Relaxed structures from a DFT study of HCOOH adsorbed on bare monoclinic ZrO2(-111)

They can include metastable forms and reference structures, such as a clean host or a free molecule. Learned potentials proposed many of the starting structures, and made any amorphous part.

A slab (CH2O74Zr36), relaxed in r2SCAN+rVV10 with the first 36 atoms held:
113
Lattice="11.9703 0 0 -4.9808 11.1149 0 0 0 26" pbc="T T F"
O 8.003 3.232 5
O 2.352 6.937 5
O -3.298 10.642 5
O 10.682 0.442 5.446
O 5.032 4.147 5.446
O -0.619 7.852 5.446
O 4.436 0.532 5.537
O -1.214 4.237 5.537
O 5.106 7.942 5.537
O 8.232 0.659 5.926
Zr 9.528 2.347 5.899
O 2.582 4.364 5.926
Zr 3.877 6.052 5.899
O -3.069 8.069 5.926
Zr -1.773 9.757 5.899
O 1.8 2.027 6.142
O 8.12 5.732 6.142
O 2.47 9.437 6.142
Zr 3.832 2.599 6.155
Zr -1.819 6.304 6.155
Zr 4.501 10.009 6.155
Zr 6.307 0.128 6.431
Zr 0.589 0.353 6.428
Zr 0.657 3.833 6.431
Zr 6.909 4.058 6.428
Zr 6.976 7.538 6.431
Zr 1.258 7.763 6.428
O 5.876 2.143 6.948
O 0.226 5.848 6.948
O 6.546 9.553 6.948
O -0.562 2.257 7.149
O 5.758 5.962 7.149
O 0.108 9.667 7.149
O 8.593 3.098 7.498
O 2.943 6.803 7.498
O -2.708 10.508 7.498
O 3.766 2.973 8.148
O -1.877 6.66 8.135
O 4.457 10.387 8.131
O 6.693 0.215 8.508
O 1.059 3.92 8.521
O 7.36 7.621 8.506
O 0.26 0.325 8.746
O 6.561 4.015 8.736
O 0.907 7.703 8.747
Zr -0.102 5.763 9.05
Zr 6.212 9.482 9.043
Zr 5.526 2.078 9.058
O 4.246 0.463 9.171
O -1.405 4.178 9.166
O 4.915 7.894 9.185
Zr -0.265 2.312 9.294
Zr 6.035 6.003 9.292
Zr 0.392 9.7 9.281
Zr 8.617 3.617 9.509
Zr 2.965 7.309 9.514
Zr -2.676 11.028 9.518
O 9.759 1.73 9.628
O 4.09 5.435 9.604
O -1.56 9.12 9.604
Zr 8.451 0.138 9.732
Zr -2.855 7.534 9.741
Zr 2.838 3.83 9.826
O 2.46 9.306 10.047
O 1.79 1.917 10.14
O 8.072 5.601 10.086
O 7.309 1.986 10.279
O 1.638 5.67 10.321
O -4.016 9.381 10.283
O 4.552 2.894 10.672
O -1.133 6.599 10.668
O 5.238 10.35 10.662
O -0.214 2.915 11.306
O 6.03 6.545 11.317
O 0.437 10.242 11.29
O 8.934 3.647 11.637
O 3.276 7.353 11.648
O -2.379 10.987 11.61
O 8.125 0.07 11.831
O -3.215 7.476 11.855
O 2.608 3.868 12.025
Zr 2.118 9.27 12.341
Zr 1.443 1.873 12.398
Zr 7.713 2.066 12.35
Zr 7.702 5.543 12.356
Zr 1.93 5.853 12.411
Zr -3.616 9.492 12.35
O 0.815 7.627 12.478
O 0.237 0.217 12.592
O 6.565 3.831 12.584
Zr -1.203 7.022 12.639
Zr 5.187 10.781 12.629
Zr 4.589 3.082 12.787
O 5.826 1.434 12.934
Zr -1.201 3.583 12.902
Zr 5.119 7.418 12.907
O 6.444 9.019 12.945
Zr -0.533 10.863 12.916
O 0.072 5.305 12.98
O 3.297 1.548 13.343
O 9.582 1.686 13.252
O -2.397 5.463 13.347
O -1.761 9.055 13.282
O 3.989 9.252 13.328
O 0.333 2.691 13.802
O 3.52 6.121 13.812
O 6.579 6.359 13.794
O 1.013 9.984 13.798
O 4.327 4.104 14.473
C 3.857 5.275 14.963
H 5.621 5.904 15.287
H 2.939 5.142 15.548
O 4.76 5.941 15.756

A slab (CH2O74Zr36), relaxed in r2SCAN+rVV10 with the first 36 atoms held:
113
Lattice="11.9703 0 0 -4.9808 11.1149 0 0 0 26" pbc="T T F"
O 8.003 3.232 5
O 2.352 6.937 5
O -3.298 10.642 5
O 10.682 0.442 5.446
O 5.032 4.147 5.446
O -0.619 7.852 5.446
O 4.436 0.532 5.537
O -1.214 4.237 5.537
O 5.106 7.942 5.537
O 8.232 0.659 5.926
Zr 9.528 2.347 5.899
O 2.582 4.364 5.926
Zr 3.877 6.052 5.899
O -3.069 8.069 5.926
Zr -1.773 9.757 5.899
O 1.8 2.027 6.142
O 8.12 5.732 6.142
O 2.47 9.437 6.142
Zr 3.832 2.599 6.155
Zr -1.819 6.304 6.155
Zr 4.501 10.009 6.155
Zr 6.307 0.128 6.431
Zr 0.589 0.353 6.428
Zr 0.657 3.833 6.431
Zr 6.909 4.058 6.428
Zr 6.976 7.538 6.431
Zr 1.258 7.763 6.428
O 5.876 2.143 6.948
O 0.226 5.848 6.948
O 6.546 9.553 6.948
O -0.562 2.257 7.149
O 5.758 5.962 7.149
O 0.108 9.667 7.149
O 8.593 3.098 7.498
O 2.943 6.803 7.498
O -2.708 10.508 7.498
O 3.777 2.969 8.139
O -1.88 6.676 8.134
O 4.444 10.355 8.141
O 6.695 0.208 8.512
O 1.041 3.912 8.511
O 7.367 7.627 8.512
O 0.242 0.3 8.737
O 6.567 4.011 8.742
O 0.914 7.724 8.732
Zr 5.536 2.074 9.047
Zr -0.111 5.784 9.075
Zr 6.214 9.466 9.052
O 4.245 0.478 9.186
O -1.398 4.173 9.209
O 4.921 7.879 9.213
Zr -0.271 2.295 9.281
Zr 6.056 6.003 9.291
Zr 0.382 9.703 9.288
Zr 8.62 3.608 9.516
Zr 2.963 7.271 9.506
Zr -2.692 11.027 9.5
O 9.733 1.716 9.579
O 4.109 5.423 9.605
O -1.558 9.154 9.62
Zr 8.46 0.141 9.743
Zr 2.787 3.848 9.772
Zr -2.828 7.529 9.78
O 1.782 1.904 10.067
O 8.109 5.599 10.084
O 2.461 9.28 10.078
O 7.293 1.971 10.297
O 1.664 5.688 10.273
O -4.001 9.388 10.313
O -1.119 6.65 10.649
O 4.559 2.931 10.677
O 5.24 10.355 10.675
O -0.283 2.734 11.304
O 6.104 6.538 11.31
O 0.46 10.288 11.31
O 8.906 3.618 11.645
O -2.392 11.08 11.634
O 3.272 7.343 11.676
O 8.107 0.029 11.851
O 2.449 3.781 11.877
O -3.152 7.475 11.918
Zr 2.19 9.181 12.229
Zr 1.409 1.875 12.375
Zr 7.681 2.042 12.378
Zr 7.776 5.532 12.376
O 0.858 7.648 12.389
Zr -3.622 9.489 12.388
Zr 2.03 5.786 12.48
Zr 4.527 3.318 12.649
O 6.558 3.848 12.645
O 0.231 0.178 12.675
O 0.059 5.218 12.654
Zr -1.128 6.995 12.723
Zr 5.187 10.713 12.656
Zr -0.613 11.017 12.818
Zr -1.208 3.569 12.88
Zr 5.167 7.231 12.92
O 6.439 8.958 12.931
O 5.784 1.482 12.954
O 4.038 5.323 13.18
O 9.545 1.635 13.269
O 3.309 1.749 13.334
O -1.739 9.201 13.286
O 3.966 9.154 13.342
O -2.35 5.403 13.366
O 0.337 2.718 13.801
O 6.691 6.353 13.812
O 0.96 9.973 13.9
H 0.601 9.234 14.408
O 1.794 6.242 14.615
O -0.306 7.043 14.809
C 0.796 6.657 15.268
H 0.917 6.696 16.361
